Relaxed crystal structures

CrMoO3 (R-3), relaxed in HSE06:
{"group": "R-3", "cell": {"a": 4.934, "c": 14.752}, "sites": [["Mo", "6c", 0, 0, 0.3427], ["Cr", "6c", 0, 0, 0.1575], ["O", "18f", 0.3193, 0.0097, 0.2447]]}
